Relaxed structures from a DFT study of Zr on W's site beside a vacancy of Se in free-standing monolayer 2H-WSe2

They can include metastable forms and reference structures, such as a clean host or a free molecule. Learned potentials proposed many of the starting structures, and made any amorphous part.

A slab (Se71W35Zr, charge +2, net moment 2 μB), relaxed in r2SCAN+rVV10:
107
Lattice="19.7951 0 0 -9.8975 17.143 0 0 0 19" pbc="T T F"
Se 0 2.004 7.694
Se -1.679 4.834 7.788
Se 1.679 4.834 7.789
Se 3.299 1.904 7.87
Se 6.6 1.912 7.936
Se 9.898 1.915 7.95
Se 13.195 1.912 7.936
Se 16.497 1.904 7.87
Se 4.964 4.765 7.92
Se 14.832 4.765 7.919
Se -3.316 7.635 7.912
Se 3.316 7.635 7.913
Se 6.604 7.617 7.941
Se 13.192 7.617 7.941
Se 0 7.668 7.883
Se -4.95 10.473 7.947
Se -1.65 10.495 7.918
Se 1.65 10.495 7.918
Se 4.95 10.473 7.947
Se -6.569 13.301 7.932
Se -3.292 13.333 7.946
Se 0 13.343 7.934
Se 3.293 13.333 7.946
Se 6.569 13.301 7.932
Se -8.201 16.149 7.945
Se 8.201 16.149 7.945
Se -4.902 16.177 7.916
Se -1.636 16.197 7.942
Se 1.637 16.197 7.942
Se 4.903 16.177 7.916
Se 8.253 4.761 7.954
Se 11.542 4.761 7.954
Se 9.898 7.617 7.963
Se 8.254 10.469 7.963
Se 11.541 10.469 7.963
Se 9.898 13.35 7.976
W -1.573 2.956 9.404
W 1.573 2.955 9.404
W 0 5.705 9.493
W 6.606 0.005 9.603
W 9.898 0.012 9.615
W 13.19 0.005 9.603
Zr 0 0.189 9.622
W 4.913 2.859 9.573
W 8.24 2.853 9.618
W 11.555 2.854 9.618
W 14.882 2.859 9.573
W -3.279 5.707 9.558
W 3.28 5.707 9.558
W 6.592 5.717 9.609
W 9.898 5.713 9.625
W 13.203 5.716 9.608
W -1.655 8.582 9.57
W 1.655 8.582 9.57
W 4.95 8.563 9.606
W 8.237 8.562 9.626
W 11.558 8.562 9.626
W 14.846 8.563 9.605
W -3.287 11.422 9.606
W 0 11.433 9.596
W 3.287 11.421 9.606
W 6.597 11.422 9.621
W 9.898 11.439 9.632
W 13.198 11.422 9.621
W -8.175 14.236 9.624
W 8.175 14.235 9.624
W -4.949 14.29 9.609
W -1.642 14.29 9.609
W 1.642 14.29 9.609
W 4.949 14.29 9.609
W -6.542 17.133 9.568
W 6.543 17.133 9.568
Se 3.126 1.934 11.165
Se 16.67 1.934 11.165
Se -1.583 4.721 11.182
Se 1.583 4.721 11.182
Se 4.912 4.753 11.247
Se 14.884 4.754 11.247
Se -3.277 7.597 11.245
Se 0 7.59 11.203
Se 3.278 7.597 11.245
Se 6.554 1.915 11.266
Se 9.898 1.912 11.288
Se 13.241 1.915 11.266
Se 8.237 4.759 11.285
Se 11.559 4.759 11.284
Se 6.582 7.608 11.289
Se 9.898 7.615 11.292
Se 13.214 7.608 11.288
Se -4.933 10.462 11.276
Se -1.639 10.462 11.264
Se 1.639 10.462 11.264
Se 4.933 10.462 11.277
Se 8.246 10.469 11.292
Se 11.55 10.468 11.292
Se -6.556 13.307 11.305
Se -3.291 13.331 11.272
Se 0 13.33 11.276
Se 3.291 13.331 11.272
Se 6.557 13.308 11.306
Se 9.898 13.358 11.278
Se -8.174 16.18 11.273
Se -4.928 16.204 11.273
Se -1.647 16.197 11.278
Se 1.647 16.197 11.278
Se 4.928 16.204 11.273
Se 8.175 16.18 11.273

A slab (Se71W35Zr, charge +2, net moment 4 μB), relaxed in r2SCAN+rVV10:
107
Lattice="19.7951 0 0 -9.8975 17.143 0 0 0 19" pbc="T T F"
Se 3.317 1.907 7.816
Se 16.477 1.907 7.817
Se -0.001 2.028 7.761
Se -1.69 4.833 7.758
Se 1.69 4.833 7.758
Se 6.607 1.916 7.884
Se 9.897 1.914 7.894
Se 13.188 1.916 7.885
Se 4.963 4.77 7.876
Se 8.253 4.766 7.901
Se 11.542 4.766 7.901
Se 14.832 4.77 7.876
Se -3.317 7.638 7.87
Se 0 7.647 7.855
Se 3.316 7.638 7.869
Se 6.606 7.623 7.894
Se 9.897 7.62 7.907
Se 13.189 7.623 7.894
Se -4.947 10.472 7.894
Se -1.65 10.488 7.877
Se 1.65 10.488 7.877
Se 4.947 10.472 7.894
Se 8.25 10.471 7.907
Se 11.545 10.471 7.907
Se -6.571 13.3 7.886
Se -3.29 13.33 7.893
Se 0 13.337 7.884
Se 3.289 13.33 7.893
Se 6.57 13.3 7.886
Se 9.897 13.335 7.915
Se -8.183 16.137 7.857
Se 8.183 16.137 7.858
Se -4.905 16.178 7.868
Se -1.638 16.194 7.89
Se 1.637 16.194 7.89
Se 4.904 16.178 7.868
W -1.654 2.97 9.393
W 1.653 2.97 9.393
W 3.346 0.001 9.515
W 6.607 0.008 9.549
W 13.188 0.008 9.55
W 16.448 0.001 9.516
Zr 0 0.085 9.527
W 4.925 2.854 9.53
W 14.87 2.855 9.531
W -3.285 5.719 9.522
W 0 5.684 9.468
W 3.285 5.719 9.521
W -1.656 8.576 9.532
W 1.655 8.576 9.532
W 9.897 0.011 9.562
W 8.247 2.859 9.564
W 11.547 2.858 9.564
W 6.596 5.721 9.56
W 9.897 5.717 9.573
W 13.199 5.72 9.561
W 4.95 8.568 9.558
W 8.244 8.568 9.574
W 11.55 8.568 9.574
W 14.844 8.568 9.558
W -6.589 11.416 9.569
W -3.293 11.423 9.558
W 0 11.43 9.55
W 3.292 11.423 9.558
W 6.589 11.416 9.569
W 9.897 11.429 9.575
W -8.194 14.247 9.563
W 8.193 14.247 9.563
W -4.942 14.287 9.556
W -1.641 14.287 9.558
W 1.64 14.287 9.558
W 4.941 14.287 9.556
Se 3.179 1.927 11.14
Se 16.616 1.927 11.14
Se 6.57 1.914 11.215
Se 9.897 1.91 11.236
Se 13.224 1.914 11.216
Se -1.608 4.734 11.161
Se 1.608 4.734 11.161
Se 4.925 4.759 11.199
Se 8.24 4.762 11.233
Se 11.554 4.762 11.233
Se 14.87 4.759 11.2
Se -3.286 7.608 11.207
Se 0 7.587 11.167
Se 3.285 7.608 11.206
Se 6.589 7.615 11.236
Se 9.897 7.618 11.242
Se 13.205 7.615 11.237
Se -4.935 10.466 11.232
Se -1.642 10.465 11.218
Se 1.642 10.465 11.218
Se 4.934 10.466 11.232
Se 8.244 10.473 11.24
Se 11.55 10.473 11.241
Se -6.566 13.313 11.241
Se -3.291 13.333 11.223
Se 0 13.329 11.227
Se 3.29 13.332 11.223
Se 6.565 13.313 11.241
Se 9.897 13.349 11.221
Se -8.174 16.18 11.221
Se -4.932 16.204 11.214
Se -1.648 16.196 11.224
Se 1.647 16.196 11.224
Se 4.931 16.204 11.215
Se 8.174 16.18 11.221

A slab (Se71W35Zr, charge +2), relaxed in r2SCAN+rVV10:
107
Lattice="19.7951 0 0 -9.8975 17.143 0 0 0 19" pbc="T T F"
Se -0.001 1.99 7.675
Se -1.672 4.814 7.827
Se 1.674 4.807 7.833
Se 3.29 1.924 7.898
Se 16.506 1.921 7.893
Se 4.961 4.759 7.947
Se 14.834 4.758 7.947
Se -3.308 7.632 7.93
Se 3.308 7.632 7.929
Se 0 7.654 7.902
Se -1.653 10.494 7.936
Se 1.652 10.493 7.936
Se -6.564 13.301 7.941
Se 6.563 13.299 7.94
Se -4.921 16.186 7.946
Se 4.916 16.183 7.942
Se 6.602 1.914 7.959
Se 9.897 1.911 7.975
Se 13.193 1.914 7.958
Se 8.249 4.764 7.974
Se 11.547 4.764 7.975
Se 6.607 7.618 7.958
Se 9.897 7.615 7.982
Se 13.189 7.619 7.957
Se -4.949 10.466 7.966
Se 4.947 10.465 7.965
Se 8.252 10.475 7.974
Se 11.543 10.475 7.974
Se -3.289 13.339 7.963
Se -0.001 13.339 7.952
Se 3.287 13.338 7.962
Se 9.897 13.362 7.997
Se -8.202 16.153 7.958
Se -1.644 16.2 7.961
Se 1.642 16.2 7.961
Se 8.199 16.153 7.959
W -1.566 2.921 9.447
W 1.564 2.912 9.455
W 0.001 5.703 9.519
W 3.329 0.018 9.593
W 6.601 0.008 9.626
W 9.897 0.002 9.636
W 13.195 0.008 9.625
W 16.457 0.013 9.591
Zr 0.003 0.255 9.626
W 14.882 2.848 9.6
W 4.919 2.85 9.603
W 8.241 2.86 9.641
W 11.554 2.857 9.64
W -3.283 5.714 9.581
W 3.284 5.718 9.582
W 6.591 5.723 9.63
W 9.898 5.707 9.645
W 13.205 5.724 9.63
W -1.649 8.582 9.59
W 1.649 8.579 9.59
W 4.946 8.551 9.622
W 8.239 8.572 9.641
W 11.556 8.571 9.641
W 14.847 8.551 9.622
W -6.596 11.426 9.635
W -3.291 11.427 9.622
W -0.001 11.425 9.613
W 3.29 11.427 9.622
W 6.595 11.424 9.634
W 9.897 11.437 9.644
W -8.156 14.244 9.638
W 8.154 14.243 9.637
W -4.95 14.283 9.627
W -1.638 14.294 9.627
W 1.636 14.293 9.626
W 4.95 14.283 9.625
Se 3.132 1.946 11.21
Se 16.67 1.942 11.205
Se -1.585 4.719 11.204
Se 1.587 4.719 11.205
Se 0 7.588 11.227
Se 6.563 1.913 11.294
Se 9.897 1.907 11.307
Se 13.235 1.913 11.292
Se 4.915 4.754 11.269
Se 8.235 4.764 11.307
Se 11.562 4.763 11.306
Se 14.881 4.752 11.268
Se -3.273 7.599 11.268
Se 3.273 7.601 11.27
Se 6.587 7.615 11.307
Se 9.897 7.616 11.306
Se 13.209 7.615 11.308
Se -4.934 10.457 11.289
Se -1.644 10.465 11.281
Se 1.643 10.464 11.28
Se 4.933 10.457 11.288
Se 8.244 10.477 11.308
Se 11.55 10.476 11.308
Se -6.553 13.305 11.325
Se -3.288 13.335 11.289
Se -0.001 13.325 11.293
Se 3.287 13.335 11.289
Se 6.552 13.304 11.324
Se 9.897 13.367 11.28
Se -8.189 16.182 11.277
Se -4.943 16.205 11.286
Se -1.653 16.197 11.3
Se 1.653 16.196 11.299
Se 4.94 16.203 11.287
Se 8.185 16.182 11.274

A slab (Se71W35Zr, charge +2, net moment 6 μB), relaxed in r2SCAN+rVV10:
107
Lattice="19.7951 0 0 -9.8975 17.143 0 0 0 19" pbc="T T F"
Se -1.682 4.865 7.734
Se 1.68 4.867 7.738
Se 3.366 1.867 7.782
Se 16.429 1.868 7.783
Se -0.002 2.029 7.792
Se 4.967 4.771 7.849
Se 0 7.66 7.841
Se 6.624 1.907 7.874
Se 9.898 1.905 7.887
Se 13.172 1.907 7.875
Se 8.254 4.768 7.887
Se 11.54 4.768 7.885
Se 14.827 4.772 7.85
Se 6.609 7.629 7.895
Se 9.897 7.625 7.908
Se 13.184 7.63 7.894
Se -3.316 7.651 7.862
Se 3.316 7.651 7.862
Se -4.953 10.48 7.902
Se -1.653 10.49 7.883
Se 1.653 10.49 7.885
Se 4.953 10.48 7.904
Se 8.251 10.484 7.92
Se 11.543 10.484 7.918
Se -6.581 13.31 7.898
Se -3.289 13.327 7.9
Se 0 13.332 7.894
Se 3.29 13.328 7.902
Se 6.581 13.31 7.9
Se 9.897 13.344 7.942
Se -8.196 16.147 7.893
Se 8.194 16.146 7.893
Se -4.895 16.158 7.87
Se -1.634 16.186 7.882
Se 1.634 16.186 7.882
Se 4.897 16.16 7.872
W 1.752 2.961 9.343
W 18.04 2.965 9.346
W 4.935 2.854 9.509
W 14.86 2.855 9.51
W -3.299 5.722 9.498
W -0.004 5.719 9.46
W 3.301 5.725 9.498
W 6.591 5.711 9.547
W 13.2 5.712 9.546
W -1.646 8.573 9.531
W 1.646 8.572 9.532
W -6.524 17.129 9.523
W -3.278 17.141 9.545
W 3.278 17.14 9.546
W 6.526 17.132 9.525
W 9.898 -0.001 9.557
Zr -0.002 0.114 9.588
W 8.254 2.864 9.553
W 11.54 2.865 9.553
W 9.898 5.71 9.564
W -4.949 8.569 9.558
W 4.948 8.569 9.559
W 8.247 8.574 9.577
W 11.546 8.576 9.576
W -6.592 11.428 9.583
W -3.294 11.425 9.566
W 0 11.424 9.558
W 3.294 11.424 9.567
W 6.591 11.428 9.584
W 9.898 11.429 9.594
W -8.193 14.249 9.59
W 8.193 14.249 9.592
W -4.939 14.276 9.567
W -1.641 14.292 9.562
W 1.64 14.292 9.563
W 4.941 14.276 9.569
Se 3.211 1.915 11.137
Se 16.584 1.917 11.141
Se -1.622 4.716 11.131
Se 1.62 4.716 11.126
Se 6.578 1.917 11.2
Se 9.898 1.908 11.224
Se 13.216 1.918 11.2
Se 4.921 4.752 11.186
Se 8.237 4.762 11.224
Se 11.556 4.762 11.225
Se 14.872 4.755 11.185
Se -3.284 7.599 11.199
Se -0.001 7.586 11.177
Se 3.283 7.598 11.201
Se 6.59 7.607 11.229
Se 9.897 7.61 11.239
Se 13.204 7.608 11.228
Se -4.936 10.461 11.237
Se -1.644 10.459 11.222
Se 1.643 10.459 11.223
Se 4.935 10.46 11.239
Se -3.284 13.33 11.233
Se 0 13.327 11.23
Se 3.284 13.331 11.234
Se 9.898 13.349 11.247
Se -4.912 16.195 11.221
Se -1.643 16.197 11.229
Se 1.643 16.198 11.23
Se 4.912 16.197 11.222
Se 8.242 10.472 11.254
Se 11.554 10.472 11.254
Se -6.561 13.315 11.264
Se 6.562 13.315 11.266
Se -8.156 16.189 11.251
Se 8.156 16.188 11.253

A slab (Se71W35Zr, net moment 2 μB), relaxed in r2SCAN+rVV10:
107
Lattice="19.7951 0 0 -9.8975 17.143 0 0 0 19" pbc="T T F"
Se 0 2 7.687
Se -1.683 4.798 7.845
Se 1.67 4.831 7.817
Se 3.289 1.902 7.893
Se 16.494 1.926 7.897
Se 4.958 4.763 7.941
Se 14.831 4.768 7.95
Se -3.313 7.632 7.937
Se 3.31 7.635 7.938
Se -0.005 7.66 7.906
Se -1.651 10.491 7.947
Se 1.652 10.495 7.946
Se -8.192 16.146 7.938
Se 8.206 16.148 7.923
Se -4.899 16.17 7.93
Se 6.599 1.911 7.956
Se 9.899 1.913 7.978
Se 13.193 1.913 7.964
Se 8.249 4.762 7.98
Se 11.541 4.763 7.979
Se 6.602 7.62 7.969
Se 9.896 7.616 7.987
Se 13.189 7.618 7.973
Se -4.947 10.469 7.968
Se 4.948 10.474 7.97
Se 8.249 10.47 7.982
Se 11.544 10.47 7.983
Se -6.571 13.301 7.954
Se -3.289 13.331 7.965
Se 0.004 13.341 7.96
Se 3.295 13.339 7.966
Se 6.575 13.309 7.959
Se 9.897 13.338 7.991
Se -1.635 16.195 7.965
Se 1.644 16.197 7.964
Se 4.929 16.194 7.955
W 1.551 2.944 9.422
W -1.568 2.892 9.458
W -0.003 5.709 9.518
W 6.603 0.003 9.62
W 9.901 0.005 9.637
W 13.189 0.006 9.627
W 16.492 0.029 9.588
Zr -0.026 0.183 9.595
W 4.911 2.855 9.59
W 8.237 2.853 9.639
W 11.553 2.86 9.642
W 14.872 2.863 9.604
W -3.288 5.717 9.586
W 3.278 5.706 9.579
W 6.585 5.714 9.63
W 9.895 5.711 9.649
W 13.199 5.714 9.634
W -4.943 8.563 9.629
W -1.653 8.575 9.596
W 1.647 8.578 9.594
W 4.944 8.564 9.628
W 8.241 8.567 9.648
W 11.55 8.568 9.648
W -6.589 11.419 9.64
W -3.293 11.425 9.627
W 0.001 11.431 9.619
W 3.293 11.429 9.628
W 6.593 11.422 9.641
W 9.895 11.427 9.648
W -8.188 14.247 9.631
W -4.943 14.286 9.625
W -1.641 14.289 9.629
W 1.647 14.293 9.631
W 4.946 14.288 9.629
W 8.194 14.258 9.635
W -6.541 17.122 9.576
Se 3.118 1.924 11.171
Se 16.639 1.945 11.207
Se -1.586 4.707 11.199
Se 1.578 4.713 11.201
Se -0.003 7.587 11.229
Se 6.55 1.911 11.282
Se 9.895 1.908 11.305
Se 13.232 1.913 11.29
Se 4.906 4.747 11.266
Se 8.231 4.758 11.303
Se 11.555 4.761 11.309
Se 14.878 4.758 11.274
Se -3.276 7.599 11.273
Se 3.273 7.595 11.265
Se 6.581 7.61 11.304
Se 9.895 7.615 11.313
Se 13.209 7.612 11.305
Se -4.933 10.463 11.298
Se -1.642 10.463 11.281
Se 1.642 10.464 11.281
Se 4.933 10.465 11.297
Se 8.242 10.473 11.312
Se 11.551 10.475 11.311
Se -6.566 13.316 11.312
Se -3.291 13.333 11.291
Se 0.002 13.33 11.293
Se 3.295 13.337 11.294
Se 6.57 13.321 11.313
Se 9.899 13.354 11.287
Se -8.186 16.193 11.276
Se -4.933 16.201 11.285
Se -1.65 16.196 11.294
Se 1.653 16.196 11.301
Se 4.958 16.217 11.276
Se 8.201 16.194 11.295

A slab (Se71W35Zr, net moment 2 μB), relaxed in r2SCAN+rVV10:
107
Lattice="19.7951 0 0 -9.8975 17.143 0 0 0 19" pbc="T T F"
Se -0.001 2.003 7.714
Se -1.679 4.837 7.797
Se 1.678 4.837 7.797
Se 3.289 1.905 7.873
Se 6.599 1.913 7.927
Se 9.897 1.913 7.944
Se 13.195 1.913 7.928
Se 16.505 1.905 7.874
Se 4.958 4.765 7.917
Se 8.25 4.763 7.95
Se 14.836 4.765 7.918
Se -3.314 7.637 7.915
Se 3.313 7.637 7.915
Se 6.604 7.62 7.943
Se 13.191 7.62 7.944
Se 0 7.668 7.883
Se -4.948 10.473 7.936
Se -1.653 10.495 7.921
Se 1.653 10.495 7.921
Se 4.947 10.473 7.936
Se -6.59 13.31 7.942
Se -3.293 13.331 7.936
Se 0 13.34 7.93
Se 3.293 13.331 7.936
Se 6.59 13.31 7.942
Se 9.897 13.315 7.937
Se -8.182 16.139 7.874
Se 8.181 16.14 7.875
Se -4.903 16.172 7.903
Se -1.64 16.195 7.936
Se 1.639 16.195 7.936
Se 4.903 16.172 7.904
Se 11.545 4.763 7.95
Se 9.897 7.615 7.953
Se 8.247 10.467 7.954
Se 11.547 10.467 7.954
W -1.56 2.964 9.411
W 1.558 2.964 9.411
Zr 0 0.069 9.542
W 0 5.714 9.496
W -6.552 17.123 9.547
W 6.552 17.123 9.548
W 6.599 0.006 9.591
W 9.897 0.008 9.606
W 13.195 0.006 9.591
W 4.915 2.857 9.565
W 8.24 2.855 9.609
W 11.555 2.855 9.609
W 14.879 2.857 9.566
W -3.281 5.711 9.559
W 3.281 5.711 9.559
W 6.587 5.714 9.603
W 9.897 5.713 9.618
W 13.208 5.714 9.604
W -4.946 8.57 9.602
W -1.652 8.58 9.57
W 1.651 8.58 9.57
W 4.946 8.57 9.602
W 8.247 8.563 9.618
W 11.547 8.563 9.618
W -6.585 11.415 9.611
W -3.298 11.426 9.6
W 0 11.433 9.592
W 3.297 11.426 9.6
W 6.585 11.414 9.611
W 9.897 11.426 9.616
W -4.941 14.289 9.596
W -1.645 14.287 9.601
W 1.644 14.287 9.601
W 4.94 14.289 9.597
W 8.251 14.262 9.597
W 11.544 14.262 9.597
Se 3.126 1.927 11.147
Se 16.668 1.927 11.148
Se -1.582 4.726 11.187
Se 1.582 4.727 11.186
Se 4.911 4.749 11.242
Se 14.883 4.749 11.242
Se -3.279 7.601 11.242
Se 0 7.594 11.206
Se 3.278 7.601 11.242
Se 6.554 1.912 11.255
Se 9.897 1.908 11.275
Se 13.24 1.912 11.255
Se 8.235 4.759 11.273
Se 11.559 4.759 11.274
Se 6.586 7.612 11.275
Se 9.897 7.613 11.286
Se 13.209 7.612 11.276
Se -4.936 10.467 11.275
Se -1.644 10.468 11.255
Se 1.643 10.468 11.255
Se 4.935 10.467 11.275
Se 8.243 10.472 11.279
Se 11.552 10.473 11.279
Se -6.591 13.329 11.263
Se -3.297 13.334 11.264
Se 0 13.332 11.267
Se 3.296 13.334 11.265
Se 6.591 13.328 11.263
Se 9.897 13.337 11.274
Se -8.186 16.196 11.263
Se -4.939 16.203 11.254
Se -1.653 16.197 11.264
Se 1.652 16.197 11.264
Se 4.939 16.203 11.255
Se 8.187 16.196 11.263

A slab (Se71W35Zr), relaxed in r2SCAN+rVV10:
107
Lattice="19.7951 0 0 -9.8975 17.143 0 0 0 19" pbc="T T F"
Se 0 1.969 7.673
Se 3.3 1.925 7.907
Se 16.494 1.925 7.907
Se -1.673 4.783 7.858
Se 1.673 4.783 7.858
Se -3.308 7.624 7.939
Se 0 7.646 7.912
Se 3.307 7.625 7.939
Se -1.65 10.485 7.947
Se 1.649 10.485 7.947
Se 6.601 1.91 7.968
Se 9.897 1.913 7.985
Se 13.194 1.91 7.968
Se 4.961 4.766 7.953
Se 8.252 4.761 7.979
Se 11.542 4.761 7.979
Se 14.833 4.766 7.953
Se 6.603 7.616 7.972
Se 9.897 7.617 7.988
Se 13.191 7.616 7.971
Se -4.946 10.467 7.973
Se 4.945 10.467 7.974
Se 8.253 10.476 7.983
Se 11.542 10.475 7.982
Se -6.559 13.298 7.951
Se -3.289 13.334 7.967
Se 0 13.339 7.964
Se 3.288 13.334 7.967
Se 6.558 13.298 7.951
Se 9.898 13.369 8.01
Se -8.197 16.149 7.96
Se 8.197 16.149 7.96
Se -4.919 16.191 7.962
Se -1.638 16.195 7.964
Se 1.637 16.195 7.964
Se 4.919 16.191 7.962
W -1.558 2.869 9.468
W 1.557 2.869 9.468
W 0 5.702 9.53
W 3.315 0.027 9.597
W 6.618 0.002 9.631
W 9.897 -0.001 9.641
W 13.177 0.002 9.631
W 16.48 0.027 9.597
Zr 0.001 0.243 9.625
W 4.925 2.863 9.61
W 8.237 2.86 9.645
W 11.557 2.86 9.645
W 14.869 2.863 9.61
W -3.287 5.711 9.59
W 3.286 5.711 9.59
W 6.596 5.713 9.636
W 9.897 5.71 9.649
W 13.198 5.713 9.635
W -4.941 8.557 9.629
W -1.65 8.57 9.598
W 1.649 8.57 9.598
W 4.94 8.557 9.629
W 8.24 8.572 9.647
W 11.554 8.571 9.647
W -6.595 11.421 9.641
W -3.287 11.425 9.628
W 0 11.425 9.619
W 3.286 11.425 9.628
W 6.595 11.421 9.642
W -8.147 14.253 9.643
W -4.942 14.278 9.632
W -1.644 14.292 9.632
W 1.644 14.292 9.632
W 4.942 14.279 9.632
W 8.147 14.253 9.643
W 9.897 11.438 9.65
Se 3.158 1.944 11.217
Se 16.636 1.945 11.217
Se -1.584 4.696 11.204
Se 1.583 4.696 11.204
Se 0 7.581 11.236
Se 6.564 1.91 11.295
Se 9.897 1.908 11.305
Se 13.23 1.91 11.295
Se 4.917 4.76 11.279
Se 8.238 4.761 11.311
Se 11.556 4.761 11.311
Se 14.877 4.76 11.278
Se -3.274 7.594 11.274
Se 3.273 7.595 11.275
Se 6.584 7.612 11.306
Se 9.897 7.618 11.31
Se 13.21 7.612 11.305
Se -4.931 10.459 11.294
Se -1.64 10.458 11.283
Se 1.64 10.459 11.283
Se 4.931 10.46 11.294
Se 8.246 10.476 11.312
Se 11.549 10.476 11.312
Se -6.548 13.304 11.327
Se -3.288 13.331 11.295
Se 0 13.326 11.292
Se 3.287 13.331 11.296
Se 6.548 13.304 11.327
Se 9.898 13.374 11.277
Se -8.188 16.184 11.284
Se -4.942 16.21 11.28
Se -1.646 16.191 11.306
Se 1.646 16.191 11.306
Se 4.942 16.21 11.28
Se 8.189 16.184 11.283

A slab (Se71W35Zr, charge +1, net moment 1 μB), relaxed in r2SCAN+rVV10:
107
Lattice="19.7951 0 0 -9.8975 17.143 0 0 0 19" pbc="T T F"
Se 0 2.007 7.698
Se -1.677 4.833 7.8
Se 1.678 4.834 7.8
Se 3.294 1.906 7.88
Se 6.601 1.913 7.945
Se 13.194 1.913 7.945
Se 16.501 1.906 7.881
Se 4.962 4.764 7.928
Se 14.833 4.764 7.929
Se -3.314 7.637 7.923
Se 3.315 7.637 7.922
Se 0 7.666 7.892
Se -1.652 10.497 7.929
Se 1.652 10.496 7.929
Se -6.576 13.305 7.944
Se 0 13.342 7.943
Se 6.575 13.304 7.942
Se 8.197 16.149 7.928
Se -8.197 16.15 7.928
Se -4.906 16.176 7.923
Se 4.905 16.175 7.92
Se 9.898 1.913 7.958
Se 8.252 4.763 7.964
Se 11.544 4.763 7.964
Se 6.606 7.62 7.952
Se 9.898 7.615 7.97
Se 13.19 7.62 7.953
Se -4.949 10.473 7.953
Se 4.949 10.472 7.953
Se 8.251 10.468 7.968
Se 11.545 10.469 7.968
Se -3.292 13.335 7.953
Se 3.292 13.334 7.953
Se 9.898 13.335 7.976
Se -1.639 16.197 7.951
Se 1.639 16.198 7.951
W -1.569 2.956 9.418
W 1.572 2.958 9.418
W 0 5.706 9.502
W 6.6 0.006 9.61
W 9.897 0.01 9.623
W 13.196 0.005 9.609
Zr -0.004 0.166 9.6
W 4.913 2.857 9.58
W 8.242 2.855 9.625
W 11.553 2.855 9.626
W 14.883 2.857 9.581
W -3.28 5.709 9.567
W 3.281 5.709 9.566
W 6.589 5.717 9.616
W 9.898 5.712 9.633
W 13.207 5.717 9.617
W -1.652 8.582 9.579
W 1.653 8.582 9.579
W 4.948 8.565 9.613
W 8.244 8.565 9.633
W 11.552 8.565 9.633
W 14.847 8.565 9.613
W -6.591 11.42 9.627
W -3.293 11.426 9.613
W 0 11.433 9.604
W 3.294 11.425 9.613
W 6.591 11.42 9.627
W 9.898 11.426 9.635
W -8.196 14.249 9.623
W 8.194 14.244 9.623
W -4.947 14.289 9.615
W -1.641 14.29 9.616
W 1.641 14.291 9.616
W 4.948 14.29 9.614
W -6.548 17.134 9.571
W 6.544 17.134 9.57
Se 3.126 1.933 11.17
Se 16.67 1.931 11.17
Se -1.583 4.724 11.192
Se 1.584 4.725 11.192
Se 0 7.591 11.211
Se 6.555 1.915 11.271
Se 9.898 1.91 11.295
Se 13.241 1.914 11.271
Se 4.912 4.752 11.254
Se 8.235 4.76 11.29
Se 11.561 4.76 11.29
Se 14.884 4.752 11.254
Se -3.276 7.599 11.252
Se 3.277 7.599 11.252
Se 6.585 7.611 11.293
Se 9.898 7.614 11.3
Se 13.211 7.611 11.293
Se -4.934 10.463 11.285
Se -1.642 10.465 11.269
Se 1.642 10.465 11.269
Se 4.934 10.463 11.285
Se 8.243 10.471 11.298
Se 11.552 10.471 11.298
Se -6.569 13.316 11.301
Se -3.292 13.334 11.279
Se 0 13.33 11.282
Se 3.292 13.334 11.277
Se 6.568 13.315 11.302
Se 9.897 13.348 11.28
Se -8.183 16.19 11.278
Se -4.936 16.204 11.276
Se -1.651 16.198 11.283
Se 1.651 16.198 11.282
Se 4.936 16.203 11.277
Se 8.182 16.187 11.277
